Relaxed point defects in Cu2MgSiTeSe3 (Pmn21)

Each is one defect in a periodic cell, named by the atoms that it adds and removes. Nearby atoms may have rearranged, and its site needn't be the most stable one. Unless it was free, the lattice is the bulk crystal's, which may come from another functional.

One interstitial Mg atom (Cu12Mg7Se18Si6Te6, charge +1, atomic moments summing to 0.6 μB), loosely relaxed in r2SCAN+rVV10:
49
Lattice="0 6.8049 -6.6779 8.1007 0 -6.6779 -8.1007 -6.8049 -6.6779" pbc="T T T"
Se 0.06 -1.06 -17.393
Si 0.038 1.138 -16.787
Te -0.012 -5.463 -14.259
Se -2.504 -2.509 -14.29
Te -0.02 1.134 -14.245
Se 5.89 4.458 -14.195
Se 2.074 -2.309 -14.092
Se -4.085 1.006 -14.043
Se 3.99 1.082 -14.041
Mg -0.341 -1.575 -13.525
Si -4.185 -1.199 -13.398
Cu 2.018 2.392 -13.319
Cu -2.179 -4.686 -13.223
Cu -2.129 2.13 -13.231
Mg 2.037 -0.085 -12.387
Te 4.201 -1.321 -11.031
Te 4.059 5.436 -10.951
Se -1.835 -4.539 -10.864
Te -4.019 -1.348 -10.867
Se 0.02 -0.994 -10.88
Se 1.87 2.296 -10.862
Se 6.308 2.349 -10.872
Se -1.873 2.362 -10.861
Se 1.862 -4.465 -10.838
Cu 1.99 -2.165 -10.072
Si -0.051 1.197 -10.083
Cu -1.831 -2.321 -9.96
Mg -4.043 -5.604 -9.949
Mg 4.176 1.248 -9.925
Mg -4.059 1.253 -9.938
Cu 1.955 4.584 -9.858
Cu 6.233 4.582 -9.932
Cu -6.156 -2.244 -9.799
Se 2.204 -2.276 -7.657
Se -1.814 -2.52 -7.584
Te -0.048 1.329 -7.581
Se 2.057 4.47 -7.476
Se 3.973 1.005 -7.383
Si -3.782 -1.3 -7.023
Si 4.038 -1.195 -6.787
Mg 0.128 -1.224 -6.598
Cu -2.188 2.238 -6.551
Mg -0.093 5.594 -6.6
Cu -5.977 -4.564 -6.545
Cu 2.08 2.236 -6.533
Se 1.888 2.347 -4.144
Se 0.052 -1.026 -4.048
Si 0.046 1.179 -3.41
Cu -1.798 -2.242 -3.177

One interstitial Si atom (Cu12Mg6Se18Si7Te6, charge +1, atomic moments summing to 0.7 μB), loosely relaxed in r2SCAN+rVV10:
49
Lattice="0 6.8049 -6.6779 8.1007 0 -6.6779 -8.1007 -6.8049 -6.6779" pbc="T T T"
Se 0.011 -1.019 -17.516
Si 0.032 1.155 -16.809
Se -2.226 -2.222 -14.399
Te 0.084 -5.51 -14.317
Te -0.039 1.147 -14.293
Se 5.927 4.476 -14.277
Se -4.024 1.044 -14.177
Se 4.043 1.003 -14.13
Si -4.064 -1.149 -13.536
Mg -0.062 -1.391 -13.327
Cu 2.103 2.051 -13.257
Cu -2.11 2.212 -13.292
Cu -1.731 -4.203 -13.178
Te 4.024 5.514 -11.125
Te -4.063 -1.345 -11.02
Se 1.895 -4.535 -10.928
Te 4.044 -1.358 -10.932
Se 1.893 2.332 -10.902
Se 6.212 2.337 -10.895
Se -1.822 2.358 -10.918
Se -1.781 -4.396 -10.822
Se -0.047 -1.024 -10.788
Si 0.035 1.185 -10.173
Mg -4.043 -5.548 -10.089
Cu 6.172 4.615 -10.104
Cu 1.868 -2.34 -9.972
Cu -6.2 -2.243 -9.998
Mg -3.988 1.22 -10.039
Cu 1.936 4.591 -10.04
Cu -1.938 -2.175 -9.896
Mg 4.045 1.27 -9.842
Si 2.341 -0.634 -8.344
Se 1.42 -2.645 -7.602
Se -5.998 -2.378 -7.6
Se -2.372 -2.375 -7.557
Te 0.012 1.403 -7.627
Se 2.211 4.482 -7.643
Se 4.455 1.428 -7.262
Si 4.245 -0.85 -6.937
Si -4.196 -1.21 -6.81
Cu 2.267 2.192 -6.708
Mg 0.025 5.513 -6.725
Cu -5.898 -4.592 -6.632
Mg -0.378 -1.156 -6.605
Cu -2.202 2.259 -6.585
Se 1.839 2.354 -4.285
Se 0.011 -0.981 -4.094
Si 0.002 1.223 -3.475
Cu -1.851 -2.232 -3.279

Se in place of one Cu atom (Cu11Mg6Se19Si6Te6, charge +1), relaxed in r2SCAN+rVV10:
48
Lattice="0 6.8049 -6.6779 8.1007 0 -6.6779 -8.1007 -6.8049 -6.6779" pbc="T T T"
Se -0.008 -1.058 -17.449
Si -0.157 1.093 -16.724
Te 0.08 -5.391 -14.431
Se -2.258 -2.483 -14.238
Se -3.814 0.908 -14.179
Te 0.058 1.241 -14.232
Se 5.903 4.499 -14.238
Se 4.079 1.026 -14.102
Si -4.08 -1.278 -13.499
Cu -2.067 -4.731 -13.274
Mg -0.125 -1.355 -13.318
Cu -2.024 2.22 -13.255
Cu 2.191 2.245 -13.272
Te -4.084 -1.376 -10.972
Se 6.169 2.365 -10.972
Se -1.897 -4.474 -10.885
Te 4.047 -1.269 -10.917
Se -1.834 2.359 -10.889
Se 1.838 2.362 -10.902
Te 4.043 5.487 -10.943
Se -0.032 -1.032 -10.768
Se 1.821 -4.47 -10.354
Mg -4.166 -5.53 -10.066
Si 0.011 1.189 -10.142
Cu -6.213 -2.316 -9.951
Mg -3.903 1.169 -9.982
Mg 4.028 1.316 -9.979
Cu -1.929 -2.236 -9.924
Cu 1.91 -2.087 -9.856
Cu 6.183 4.549 -9.935
Cu 1.906 4.592 -9.943
Se -5.899 -2.245 -7.576
Te 0.004 1.307 -7.637
Se 2.122 4.48 -7.56
Se -2.217 -2.382 -7.547
Se 2.199 -2.322 -7.501
Se 4.041 1.03 -7.411
Si 4.055 -1.163 -6.777
Mg -0.03 -1.263 -6.68
Si -4.003 -1.146 -6.749
Cu -2.119 2.274 -6.664
Mg -0.054 5.697 -6.71
Cu 2.123 2.24 -6.641
Se -5.48 -4.332 -5.952
Se 1.751 2.314 -4.275
Se -0.023 -1.049 -4.127
Si -0.131 1.153 -3.522
Cu -1.918 -2.214 -3.258

Se in place of one Mg atom (Cu12Mg5Se19Si6Te6, charge -2), loosely relaxed in r2SCAN+rVV10:
48
Lattice="0 6.8049 -6.6779 8.1007 0 -6.6779 -8.1007 -6.8049 -6.6779" pbc="T T T"
Se -0.351 -0.87 -17.67
Si -0.142 1.216 -16.764
Se 1.265 -1.457 -14.424
Te -0.111 1.077 -14.258
Te -0.014 -5.367 -14.235
Se -2.12 -2.304 -14.159
Se 3.986 0.895 -14.081
Se 5.883 4.436 -14.138
Se -4.052 0.842 -13.961
Si -4.005 -1.373 -13.439
Cu 1.986 2.169 -13.325
Cu -2.142 2.26 -13.303
Cu -2.2 -4.495 -13.226
Te 3.977 -1.343 -10.959
Se -0.04 -0.923 -10.96
Te -4.183 -1.455 -10.907
Se 1.77 2.376 -10.897
Te 3.933 5.71 -10.885
Se -1.933 -4.331 -10.823
Se -1.941 2.333 -10.845
Se 6.13 2.381 -10.845
Se 1.777 -4.464 -10.747
Si -0.064 1.14 -10.123
Cu -6.6 -1.989 -10.05
Mg -4.114 1.128 -9.985
Mg 3.95 1.245 -10.011
Cu -1.826 -2.07 -9.891
Cu 1.732 -2.136 -9.934
Cu 1.875 4.602 -9.943
Cu 5.993 4.602 -9.862
Mg -4.147 -5.224 -9.768
Se -4.938 -3.034 -7.672
Se 2.25 -2.372 -7.555
Te -0.056 1.368 -7.59
Se -1.734 -2.322 -7.471
Se 2.159 4.414 -7.549
Se 4.031 1.041 -7.419
Si -3.72 -1.327 -6.781
Mg 0.007 5.625 -6.809
Si 4.051 -1.154 -6.732
Cu -2.259 2.152 -6.555
Mg 0.281 -1.127 -6.495
Cu 2.101 2.195 -6.548
Cu -5.935 -4.782 -6.354
Se 1.71 2.453 -4.179
Se -0.111 -0.977 -3.959
Si -0.088 1.256 -3.382
Cu -2.034 -2.268 -3.176

Se in place of one Mg atom (Cu12Mg5Se19Si6Te6, charge -1, atomic moments summing to 0.7 μB), loosely relaxed in r2SCAN+rVV10:
48
Lattice="0 6.8049 -6.6779 8.1007 0 -6.6779 -8.1007 -6.8049 -6.6779" pbc="T T T"
Se -0.325 -0.89 -17.657
Si -0.114 1.216 -16.809
Se 1.091 -1.58 -14.357
Te -0.068 1.048 -14.288
Te -0.015 -5.379 -14.226
Se -2.166 -2.31 -14.149
Se 3.989 0.89 -14.086
Se 5.885 4.426 -14.139
Se -4.025 0.9 -13.991
Si -4.032 -1.32 -13.431
Cu -2.099 2.249 -13.286
Cu 1.996 2.172 -13.317
Cu -2.203 -4.512 -13.218
Se -0.072 -0.923 -10.957
Te -4.208 -1.429 -10.899
Te 3.98 -1.336 -10.93
Se 1.777 2.369 -10.894
Te 3.928 5.659 -10.9
Se 1.8 -4.452 -10.778
Se -1.921 -4.32 -10.82
Se -1.913 2.349 -10.847
Se 6.138 2.387 -10.845
Si -0.052 1.144 -10.119
Cu -6.623 -2.089 -9.968
Cu 1.71 -2.129 -9.955
Mg -4.075 1.158 -9.994
Mg 3.961 1.265 -9.995
Cu -1.862 -2.057 -9.879
Cu 1.847 4.598 -9.944
Cu 5.994 4.605 -9.85
Mg -4.124 -5.32 -9.844
Se -4.947 -2.918 -7.702
Se 2.25 -2.378 -7.577
Te -0.054 1.371 -7.589
Se 2.166 4.426 -7.554
Se -1.734 -2.321 -7.465
Se 4.027 1.037 -7.409
Mg 0.003 5.604 -6.81
Si -3.667 -1.284 -6.724
Si 4.052 -1.167 -6.746
Cu -2.258 2.153 -6.552
Cu 2.096 2.207 -6.554
Mg 0.303 -1.12 -6.492
Cu -5.929 -4.692 -6.418
Se 1.723 2.424 -4.176
Se -0.119 -0.969 -3.962
Si -0.097 1.254 -3.377
Cu -2.028 -2.262 -3.164

Te in place of one Cu atom (Cu11Mg6Se18Si6Te7, charge +3), loosely relaxed in r2SCAN+rVV10:
48
Lattice="0 6.8049 -6.6779 8.1007 0 -6.6779 -8.1007 -6.8049 -6.6779" pbc="T T T"
Se -0.122 -0.995 -17.392
Si -0.126 1.176 -16.713
Se -3.605 0.647 -14.506
Se 2.092 -1.953 -14.355
Te 0.013 -5.486 -14.248
Se -2.18 -2.531 -14.173
Te -0.023 1.434 -14.204
Se 5.943 4.429 -14.242
Se 4.103 1.131 -14.018
Si -4.037 -1.394 -13.481
Mg -0.185 -1.159 -13.261
Cu -2.166 -4.732 -13.168
Cu -2.316 2.246 -13.216
Cu 2.159 2.257 -13.204
Te -4.093 -1.235 -10.988
Te 4.014 5.354 -10.973
Te 4.02 -1.351 -10.934
Se -1.844 2.375 -10.867
Se -1.862 -4.371 -10.836
Se 1.847 2.322 -10.843
Se 6.244 2.347 -10.825
Se -0.058 -1.023 -10.72
Se 1.791 -4.448 -10.624
Mg -4.071 -5.609 -10.417
Si 0.003 1.179 -10.109
Cu -6.247 -2.118 -10.039
Mg 4.043 1.24 -9.977
Cu 1.871 -2.16 -9.891
Cu -1.994 -2.146 -9.886
Mg -3.983 1.301 -9.899
Cu 1.865 4.547 -9.913
Cu 6.142 4.548 -9.849
Te 0.032 1.277 -7.589
Se 2.168 4.391 -7.553
Se 2.197 -2.362 -7.548
Se -2.286 -2.332 -7.534
Se 4.076 0.954 -7.392
Si 4.075 -1.273 -6.789
Si -4.049 -1.054 -6.753
Te -5.335 -4.517 -6.633
Mg -0.025 -1.308 -6.647
Cu 2.178 2.17 -6.561
Mg 0.004 5.488 -6.596
Cu -2.025 2.264 -6.514
Se 1.825 2.415 -4.171
Se 0.016 -1.011 -4.069
Si 0.005 1.182 -3.469
Cu -1.898 -2.192 -3.267

Te in place of one Cu atom (Cu11Mg6Se18Si6Te7, charge +1), loosely relaxed in r2SCAN+rVV10:
48
Lattice="0 6.8049 -6.6779 8.1007 0 -6.6779 -8.1007 -6.8049 -6.6779" pbc="T T T"
Se -0.029 -1.038 -17.435
Se 1.809 2.3 -16.83
Si -0.175 1.088 -16.63
Te 0.092 -5.386 -14.47
Se -3.764 0.841 -14.328
Se -2.26 -2.536 -14.244
Se 5.926 4.511 -14.244
Se 4.077 1.061 -14.064
Te -0.009 1.181 -14.133
Si -4.07 -1.293 -13.546
Mg -0.133 -1.427 -13.3
Cu 2.133 2.249 -13.291
Cu -2.024 -4.761 -13.24
Cu -2.1 2.268 -13.241
Te -4.101 -1.328 -11.01
Se 6.161 2.368 -10.99
Te 4.039 5.47 -10.951
Se -1.87 -4.458 -10.866
Te 4.041 -1.24 -10.908
Se -1.822 2.357 -10.873
Se 1.844 2.37 -10.906
Se -0.043 -1.038 -10.757
Mg -4.171 -5.525 -10.182
Si 0.027 1.19 -10.143
Cu -6.22 -2.287 -9.989
Mg 4.028 1.343 -9.959
Cu 1.889 4.601 -9.951
Cu -1.968 -2.21 -9.929
Cu 1.904 -2.101 -9.881
Mg -3.867 1.18 -9.929
Cu 6.182 4.539 -9.931
Se -2.224 -2.358 -7.551
Se -5.886 -2.209 -7.606
Te 0.022 1.304 -7.641
Se 2.112 4.482 -7.572
Se 2.209 -2.313 -7.51
Se 4.073 1.021 -7.395
Si 4.067 -1.179 -6.777
Mg -0.02 -1.265 -6.693
Si -4.001 -1.113 -6.744
Cu 2.153 2.24 -6.666
Cu -2.094 2.289 -6.68
Mg -0.047 5.722 -6.694
Te -5.412 -4.409 -5.901
Se 1.733 2.335 -4.305
Se -0.037 -1.054 -4.148
Si -0.142 1.151 -3.559
Cu -1.934 -2.217 -3.266

Te in place of one Mg atom (Cu12Mg5Se18Si6Te7, charge +2), loosely relaxed in r2SCAN+rVV10:
48
Lattice="0 6.8049 -6.6779 8.1007 0 -6.6779 -8.1007 -6.8049 -6.6779" pbc="T T T"
Se 0.011 -1.101 -17.406
Si 0.008 1.107 -16.852
Te -0.007 -5.418 -14.27
Se -2.464 -2.448 -14.336
Te 0.034 1.223 -14.222
Se 5.868 4.454 -14.209
Se -4.026 1.049 -14.078
Se 4.05 1.003 -14.107
Si -4.181 -1.148 -13.473
Cu -2.195 -4.583 -13.261
Te 0.023 -1.499 -13.312
Cu -2.074 2.227 -13.264
Cu 2.142 2.22 -13.246
Te -4.004 -1.303 -10.975
Te 4.053 -1.338 -10.956
Se -1.83 -4.476 -10.857
Se 6.241 2.336 -10.887
Se -1.834 2.411 -10.882
Se 1.888 2.385 -10.861
Te 4.029 5.508 -10.944
Se 1.845 -4.475 -10.833
Se 0.015 -0.95 -10.575
Si 0.019 1.328 -10.078
Mg -4.068 -5.53 -9.987
Cu -6.116 -2.226 -9.974
Mg 4.071 1.244 -9.974
Mg -4.004 1.271 -9.999
Cu 6.154 4.559 -9.968
Cu -1.867 -2.245 -9.938
Cu 1.914 -2.217 -9.919
Cu 1.906 4.615 -9.916
Se -5.612 -2.47 -7.665
Se -2.06 -2.358 -7.552
Te -0.014 1.376 -7.578
Se 2.172 -2.363 -7.54
Se 2.091 4.493 -7.535
Se 3.998 1.007 -7.403
Si -3.908 -1.18 -6.78
Si 4.032 -1.193 -6.772
Mg -0.088 5.595 -6.651
Cu -5.95 -4.582 -6.555
Mg 0.06 -1.19 -6.599
Cu -2.176 2.235 -6.579
Cu 2.125 2.269 -6.581
Se 1.845 2.348 -4.202
Se -0.002 -0.994 -4.041
Si -0.001 1.206 -3.434
Cu -1.904 -2.183 -3.214

Te in place of one Mg atom (Cu12Mg5Se18Si6Te7, charge +1, atomic moments summing to 0.8 μB), relaxed in r2SCAN+rVV10:
48
Lattice="0 6.8049 -6.6779 8.1007 0 -6.6779 -8.1007 -6.8049 -6.6779" pbc="T T T"
Se -0.004 -0.94 -17.6
Si 0.003 1.206 -16.837
Se -2.655 -2.546 -14.291
Te 0.014 1.03 -14.253
Te -0.019 -5.305 -14.25
Te 0.031 -1.85 -14.157
Se 5.841 4.443 -14.202
Se 4.074 0.996 -14.076
Se -4.016 1.029 -14.049
Si -4.239 -1.142 -13.404
Cu -2.026 2.213 -13.257
Cu 2.093 2.141 -13.233
Cu -2.253 -4.674 -13.135
Te -4.074 -1.35 -10.902
Te 4.064 -1.333 -10.923
Se 0.032 -0.91 -10.868
Se -1.824 2.381 -10.858
Te 4.065 5.518 -10.913
Se -1.848 -4.379 -10.801
Se 1.869 -4.416 -10.793
Se 1.853 2.382 -10.841
Se 6.235 2.403 -10.842
Si 0.014 1.191 -10.081
Mg -4.064 -5.505 -9.961
Mg -3.989 1.251 -9.979
Mg 4.04 1.261 -9.987
Cu -1.782 -2.083 -9.917
Cu 1.829 -2.129 -9.919
Cu 1.945 4.607 -9.894
Cu 6.296 4.649 -9.853
Cu -6.317 -2.152 -9.844
Se -5.368 -2.555 -7.647
Te -0.018 1.372 -7.564
Se 2.168 -2.418 -7.536
Se -1.926 -2.339 -7.513
Se 2.027 4.514 -7.496
Se 3.967 0.972 -7.402
Si 3.995 -1.225 -6.754
Mg -0.147 5.671 -6.797
Si -3.777 -1.176 -6.728
Cu 2.115 2.27 -6.554
Cu -5.929 -4.617 -6.473
Mg 0.149 -1.159 -6.545
Cu -2.162 2.238 -6.538
Se 1.834 2.4 -4.161
Se 0.009 -0.968 -3.974
Si -0.011 1.247 -3.423
Cu -1.904 -2.213 -3.213

Te in place of one Si atom (Cu12Mg6Se18Si5Te7, charge +1, atomic moments summing to 0.7 μB), relaxed in r2SCAN+rVV10:
48
Lattice="0 6.8049 -6.6779 8.1007 0 -6.6779 -8.1007 -6.8049 -6.6779" pbc="T T T"
Se 0.142 -1.547 -17.521
Te -0.082 1.003 -16.976
Se -2.179 -2.31 -14.262
Te -0.015 -5.503 -14.188
Te -0.002 1.335 -14.16
Se 5.845 4.407 -14.208
Se -4.082 1.036 -14.081
Se 4.023 1.023 -14.083
Si -4.035 -1.173 -13.487
Mg 0.005 -1.292 -13.309
Cu -2.17 2.237 -13.285
Cu 2.145 2.262 -13.262
Cu -2.164 -4.489 -13.234
Te -4.084 -1.254 -10.956
Se 2.07 -4.232 -10.876
Se -2.179 -4.104 -10.909
Te 4.094 -1.323 -10.937
Se 6.179 2.222 -10.854
Se -1.821 2.37 -10.913
Se 1.867 2.382 -10.883
Te 4.122 5.523 -10.928
Se 0.046 -0.968 -10.746
Si 0.021 1.231 -10.129
Mg -4.092 -5.521 -9.96
Mg -3.968 1.309 -9.963
Cu 6.216 4.46 -9.976
Cu -6.009 -2.484 -9.916
Cu -1.914 -1.989 -9.862
Mg 3.978 1.23 -9.94
Cu 1.994 4.601 -9.935
Cu 1.964 -2.092 -9.844
Te -0.019 1.381 -7.616
Se 2.251 4.429 -7.56
Se -5.89 -2.338 -7.546
Se -2.183 -2.303 -7.507
Se 2.166 -2.283 -7.478
Se 4.063 1.029 -7.396
Si -4.054 -1.173 -6.776
Si 4.051 -1.163 -6.758
Mg -0.002 5.43 -6.749
Mg -0.017 -1.173 -6.588
Cu 2.141 2.196 -6.609
Cu -5.963 -4.524 -6.535
Cu -2.17 2.194 -6.549
Se 1.804 2.178 -4.226
Se 0.017 -1.062 -4.006
Si -0.051 1.128 -3.365
Cu -1.893 -2.252 -3.212

Cu in place of one Se atom (Cu13Mg6Se17Si6Te6, charge +1), relaxed in r2SCAN+rVV10:
48
Lattice="0 6.8049 -6.6779 8.1007 0 -6.6779 -8.1007 -6.8049 -6.6779" pbc="T T T"
Se -0.029 -0.923 -17.415
Si 0.17 1.357 -16.943
Te 0.046 1.44 -14.392
Te -0.076 -5.513 -14.255
Se -2.24 -2.333 -14.188
Se 2.087 -2.306 -14.224
Se 5.879 4.438 -14.187
Se 4.023 1.015 -14.103
Se -3.993 1.051 -14.01
Si -4.098 -1.189 -13.431
Mg -0.094 -1.108 -13.409
Cu -2.059 2.271 -13.251
Cu -2.213 -4.566 -13.236
Cu 2.133 2.178 -13.201
Cu 1.796 -4.034 -11.142
Te 3.945 -1.652 -10.991
Se -1.853 -4.448 -10.894
Te -4.124 -1.248 -10.905
Se -1.81 2.366 -10.882
Te 4.027 5.497 -10.917
Se -0.091 -1.011 -10.808
Se 1.885 2.287 -10.832
Se 6.209 2.327 -10.844
Si 0.004 1.176 -10.092
Cu -1.99 -2.252 -9.966
Cu -6.266 -2.219 -9.962
Mg 4.058 1.052 -10.017
Mg -4.09 1.371 -10.045
Mg -4.032 -5.538 -9.945
Cu 1.899 4.549 -9.935
Cu 6.175 4.604 -9.893
Cu 1.787 -1.938 -9.734
Se -2.24 -2.35 -7.573
Te -0.018 1.309 -7.578
Se 2.195 -2.356 -7.463
Se 2.173 4.464 -7.539
Se 4.013 1.018 -7.437
Cu -5.953 -4.57 -6.917
Si -4.101 -1.204 -6.837
Si 4.057 -1.159 -6.747
Mg -0.046 -1.274 -6.636
Cu 2.115 2.232 -6.564
Mg -0.015 5.509 -6.598
Cu -2.171 2.203 -6.549
Se 1.841 2.334 -4.173
Se -0.029 -1.032 -4.059
Si -0.02 1.178 -3.431
Cu -1.912 -2.209 -3.201

Cu in place of one Se atom (Cu13Mg6Se17Si6Te6, charge -1), loosely relaxed in r2SCAN+rVV10:
48
Lattice="0 6.8049 -6.6779 8.1007 0 -6.6779 -8.1007 -6.8049 -6.6779" pbc="T T T"
Se 0.128 -1.182 -17.389
Si 0.041 0.994 -16.694
Te 0.012 -5.502 -14.283
Se 5.911 4.458 -14.199
Se -2.047 -2.281 -14.073
Se 2.076 -2.31 -14.082
Se 4.019 1.014 -14.059
Te 0.017 1.115 -14.146
Se -4.03 1.005 -14.005
Si -3.973 -1.216 -13.379
Cu -2.076 2.311 -13.32
Cu 2.095 2.33 -13.314
Cu -2.118 -4.556 -13.25
Mg 0.008 -1.262 -12.319
Te -3.758 -1.469 -10.854
Te 3.687 -1.291 -10.902
Se 6.209 2.353 -10.886
Se -2.008 2.609 -10.928
Se 1.865 2.618 -10.927
Te 4.107 5.494 -10.913
Se -1.819 -4.68 -10.831
Se 1.886 -4.666 -10.817
Si -0.068 1.351 -10.716
Cu -1.274 -2.473 -10.084
Cu 1.314 -2.438 -10.094
Mg -3.943 1.154 -9.956
Mg 3.952 1.312 -10.022
Mg -4.089 -5.573 -9.898
Cu 1.887 4.79 -9.87
Cu -5.989 -2.281 -9.815
Cu 6.248 4.562 -9.81
Cu -0.014 -0.567 -9.63
Te 0.004 1.334 -7.833
Se -2.234 -2.29 -7.6
Se 2.208 -2.276 -7.621
Se 2.249 4.466 -7.496
Se 4.08 1.038 -7.422
Si 4.058 -1.175 -6.774
Si -4.119 -1.207 -6.743
Mg -0.018 -1.195 -6.732
Cu -5.958 -4.583 -6.56
Cu -2.096 2.162 -6.627
Cu 2.108 2.158 -6.638
Mg 0.025 5.532 -6.624
Se 1.847 2.312 -4.22
Se -0.109 -0.985 -4.101
Si -0.034 1.203 -3.45
Cu -2.141 -2.005 -3.224

Cu in place of one Se atom (Cu13Mg6Se17Si6Te6, charge -3), loosely relaxed in r2SCAN+rVV10:
48
Lattice="0 6.8049 -6.6779 8.1007 0 -6.6779 -8.1007 -6.8049 -6.6779" pbc="T T T"
Se 0.129 -1.153 -17.507
Si 0.028 1.073 -16.622
Te 0.013 -5.529 -14.274
Se 5.903 4.415 -14.178
Se 2.065 -2.274 -14.138
Se -2.034 -2.248 -14.128
Se -4.044 0.998 -14.101
Se 4.045 1.013 -14.07
Te 0.003 1.119 -13.68
Cu -2.162 -4.531 -13.355
Si -3.961 -1.201 -13.408
Cu -2.218 2.352 -13.306
Cu 2.212 2.355 -13.237
Mg 0 -1.397 -12.259
Se -1.875 -4.626 -10.973
Si -0.065 1.253 -11.045
Se 1.944 -4.631 -10.922
Te -3.75 -1.412 -10.878
Te 3.691 -1.29 -10.905
Se -2.023 2.587 -10.893
Te 4.095 5.471 -10.911
Se 6.204 2.348 -10.824
Se 1.904 2.563 -10.83
Mg -4.028 -5.564 -9.992
Cu -1.254 -2.491 -10.029
Cu 1.263 -2.47 -10.019
Mg -3.971 1.212 -9.976
Mg 3.96 1.287 -9.996
Cu -6.011 -2.194 -9.878
Cu 6.296 4.62 -9.86
Cu 1.872 4.76 -9.861
Cu -0.029 -0.486 -9.679
Te 0.014 1.339 -7.745
Se -2.234 -2.277 -7.604
Se 2.186 -2.296 -7.603
Se 2.289 4.43 -7.492
Se 4.043 1.007 -7.416
Si -4.129 -1.206 -6.751
Si 4.057 -1.208 -6.772
Mg -0.022 -1.158 -6.741
Mg 0.044 5.465 -6.672
Cu -5.928 -4.546 -6.633
Cu -2.076 2.112 -6.539
Cu 2.089 2.128 -6.543
Se 1.869 2.324 -4.157
Se -0.109 -0.999 -4.088
Si -0.02 1.194 -3.433
Cu -2.147 -2.028 -3.207

Cu in place of one Se atom (Cu13Mg6Se17Si6Te6, charge -2, atomic moments summing to 0.6 μB), loosely relaxed in r2SCAN+rVV10:
48
Lattice="0 6.8049 -6.6779 8.1007 0 -6.6779 -8.1007 -6.8049 -6.6779" pbc="T T T"
Se 0.128 -1.165 -17.44
Si 0.043 1.033 -16.68
Te 0.008 -5.523 -14.255
Se 5.895 4.421 -14.181
Se -2.052 -2.277 -14.098
Se 2.094 -2.305 -14.104
Se 4.036 1.011 -14.061
Se -4.043 1 -14.045
Te 0.004 1.094 -13.991
Si -3.973 -1.21 -13.387
Cu -2.146 -4.55 -13.278
Cu -2.136 2.334 -13.327
Cu 2.138 2.331 -13.291
Mg 0.016 -1.343 -12.321
Si -0.069 1.279 -11.075
Se -1.836 -4.635 -10.877
Te -3.753 -1.444 -10.86
Te 3.7 -1.295 -10.899
Se -2.02 2.586 -10.926
Se 1.884 2.582 -10.896
Te 4.095 5.483 -10.909
Se 1.917 -4.627 -10.841
Se 6.207 2.348 -10.836
Cu -1.254 -2.434 -10.076
Cu 1.295 -2.399 -10.062
Mg -3.947 1.179 -9.96
Mg 3.944 1.301 -10.001
Mg -4.056 -5.569 -9.937
Cu 1.88 4.756 -9.859
Cu -5.999 -2.24 -9.838
Cu 6.266 4.591 -9.83
Cu -0.022 -0.454 -9.671
Te 0.008 1.343 -7.781
Se -2.213 -2.274 -7.605
Se 2.177 -2.283 -7.609
Se 2.268 4.437 -7.484
Se 4.054 1.02 -7.407
Si 4.047 -1.197 -6.773
Si -4.105 -1.206 -6.744
Mg -0.019 -1.136 -6.704
Cu -5.95 -4.572 -6.569
Cu -2.078 2.124 -6.565
Cu 2.088 2.134 -6.568
Mg 0.026 5.484 -6.647
Se 1.855 2.317 -4.168
Se -0.109 -0.998 -4.068
Si -0.029 1.194 -3.42
Cu -2.138 -2.039 -3.208

Cu in place of one Te atom (Cu13Mg6Se18Si6Te5, charge -3), loosely relaxed in r2SCAN+rVV10:
48
Lattice="0 6.8049 -6.6779 8.1007 0 -6.6779 -8.1007 -6.8049 -6.6779" pbc="T T T"
Se 0.029 -1.019 -17.506
Si 0.091 1.186 -16.705
Cu 0.067 1.836 -14.607
Te 0.088 -5.482 -14.321
Se 1.987 -2.172 -14.16
Se -2.003 -2.119 -14.199
Se 6.064 4.475 -14.181
Se -3.846 1.071 -14.112
Se 3.862 1.029 -13.959
Si -3.949 -1.128 -13.457
Mg -0.107 -0.363 -13.359
Cu -1.965 -4.344 -13.31
Cu -1.708 1.907 -13.038
Cu 1.761 1.85 -12.94
Se 1.924 -4.566 -11.125
Te 4.05 5.431 -11.076
Se -1.815 -4.478 -10.93
Te -4.017 -1.299 -10.917
Se 6.277 2.376 -10.883
Te 4.009 -1.338 -10.831
Se -0.03 -1.058 -10.765
Se -1.88 2.281 -10.694
Se 1.815 2.299 -10.646
Mg -3.942 -5.655 -10.052
Cu 1.848 -2.412 -10.026
Si -0.027 1.073 -9.961
Cu -1.903 -2.313 -9.859
Cu -6.172 -2.203 -9.901
Mg -4.155 1.278 -9.88
Mg 4.107 1.289 -9.898
Cu 1.971 4.627 -9.918
Cu 6.193 4.654 -9.937
Se 1.467 -3.006 -7.731
Se -2.358 -2.518 -7.474
Se 2.307 4.494 -7.536
Te -0.004 1.153 -7.45
Se 4.247 1.213 -7.374
Si 3.942 -1.193 -7.089
Cu -5.82 -4.505 -6.828
Si -4.158 -1.236 -6.717
Mg 0.101 5.555 -6.673
Mg -0.162 -1.498 -6.644
Cu -2.208 2.217 -6.636
Cu 2.189 2.203 -6.602
Se 1.908 2.329 -4.184
Se 0.02 -1.038 -4.092
Si 0.024 1.181 -3.47
Cu -1.871 -2.232 -3.202
